Relaxed structures: R-3c PrAlO3(01-12) on Fd-3m Si(100)

1 cell of PrAlO3(01-12) on 2 of Si(100), with [2-1-10] along [001]; the film is strained by +2.4% and +1.8% in the plane and −1.5% along its normal. The learned potential PET-MAD placed the film on the substrate, for up to three pairs of terminations. DFT then relaxed up to 6 Å on each side of the interface, with the rest of the substrate held and the rest of the film rigid, and the same atoms of each slab alone.

The interface (10 Al, 4 H, 30 O, 10 Pr and 34 Si atoms), relaxed in r2SCAN+rVV10:
88
Lattice="3.8403 3.8403 0 -3.8403 3.8403 0 0 0 57.6" pbc="T T F"
H -1.918 5.5 7.279
H 1.923 5.5 7.279
H -1.926 3.691 8.429
H 1.915 3.691 8.429
Si -1.92 2.223 8.653
Si 1.92 2.223 8.653
Si -0.001 1.895 9.944
Si -0.001 5.736 9.944
Si 0 3.818 11.301
Si 0 7.658 11.301
Si -1.921 3.842 12.657
Si 1.92 3.842 12.657
Si -1.92 1.92 14.011
Si 1.92 1.92 14.011
Si 0 1.92 15.369
Si 0 5.76 15.369
Si 0 0 16.727
Si 0 3.84 16.727
Si -1.92 3.84 18.085
Si 1.92 3.84 18.085
Si -1.92 1.92 19.442
Si 1.92 1.92 19.442
Si 0 1.92 20.8
Si 0 5.76 20.8
Si 0 0 22.158
Si 0 3.84 22.158
Si -1.92 3.84 23.516
Si 1.92 3.84 23.516
Si -1.92 1.92 24.873
Si 1.92 1.92 24.873
Si 0.004 1.923 26.182
Si -0.003 5.76 26.285
Si 0.015 0.077 27.587
Si 0.013 3.766 27.601
Si -1.918 3.732 28.965
Si 1.942 3.84 28.967
Si -1.264 5.687 30.177
Si 1.332 5.71 30.371
O 1.822 1.984 31.643
Pr -0.046 0.351 31.971
O 1.94 4.134 33.425
Al 1.888 2.208 33.527
O -0.049 6.099 33.505
O -0.099 2.153 33.61
Al -2.029 2.155 33.653
O -2.069 4.076 33.704
Pr -0.069 4.068 35.301
O 1.914 2.381 35.387
O 1.725 5.812 35.445
Pr -0.087 0.238 35.456
O -1.87 4.107 37.033
O -0.087 2.058 37.15
Al -2.004 2.186 37.273
Al 1.826 2.179 37.257
O -0.092 6.155 37.386
O 1.706 4.1 37.467
Pr -0.084 0.274 39.105
O 1.701 1.967 39.111
O -1.896 2.425 39.104
Pr -0.108 4.117 39.11
O 1.944 4.133 40.75
O -0.102 5.919 40.829
Al -2.029 2.208 40.961
Al 1.812 2.209 40.961
O -0.115 2.338 41.093
O -2.158 4.123 41.173
Pr -0.131 0.3 42.816
O 1.921 2.448 42.81
Pr -0.108 4.138 42.811
O 1.678 5.831 42.817
O -0.126 2.102 44.535
O -1.92 4.157 44.456
Al -2.052 2.232 44.667
Al 1.788 2.232 44.667
O -0.13 6.168 44.797
O 1.679 4.138 44.886
Pr -0.145 0.324 46.505
O -1.906 2.439 46.466
O 1.669 2.039 46.605
Pr -0.124 4.189 46.65
Al -2.031 2.273 48.223
O 1.84 4.218 48.263
O -0.077 6.1 48.303
Al 1.689 2.133 48.54
O -0.213 2.154 48.553
O -2.175 4.073 48.604
Pr 3.489 3.951 50.041
O 1.994 2.481 50.301

The strained slab of R-3c PrAlO3(01-12) alone (10 Al, 30 O and 10 Pr atoms), relaxed in r2SCAN+rVV10:
50
Lattice="3.8403 3.8403 0 -3.8403 3.8403 0 0 0 32" pbc="T T F"
O 1.659 1.921 6.679
Pr 0.113 0.386 7.006
Al 1.935 2.253 8.428
O 1.983 4.178 8.375
O 0.028 6.09 8.442
O -0.11 2.139 8.706
Al -1.994 2.131 8.771
O -2.03 4.024 8.752
Pr -0.061 4.058 10.328
O 1.983 2.385 10.364
Pr -0.05 0.234 10.477
O 1.704 5.776 10.514
O -1.858 4.1 12.058
O -0.062 2.06 12.16
Al -1.99 2.169 12.318
Al 1.856 2.176 12.273
O -0.07 6.141 12.423
O 1.728 4.086 12.504
Pr -0.063 0.261 14.142
O 1.723 1.954 14.148
O -1.874 2.411 14.141
Pr -0.086 4.103 14.147
O 1.965 4.119 15.787
O -0.081 5.905 15.866
Al -2.007 2.195 15.998
Al 1.834 2.195 15.998
O -0.094 2.325 16.13
O -2.136 4.11 16.21
O 1.943 2.434 17.848
Pr -0.086 4.124 17.848
Pr -0.109 0.286 17.853
O 1.699 5.817 17.854
O -1.898 4.143 19.494
O -0.104 2.088 19.573
Al -2.03 2.218 19.704
Al 1.81 2.218 19.704
O -0.108 6.154 19.834
O 1.701 4.125 19.923
Pr -0.123 0.311 21.542
O -1.884 2.426 21.503
O 1.691 2.025 21.642
Pr -0.102 4.175 21.687
Al -2.009 2.259 23.26
O 1.862 4.204 23.3
O -0.056 6.086 23.34
O -0.192 2.14 23.59
Al 1.711 2.119 23.577
O -2.153 4.059 23.641
Pr 3.51 3.937 25.078
O 2.016 2.467 25.338
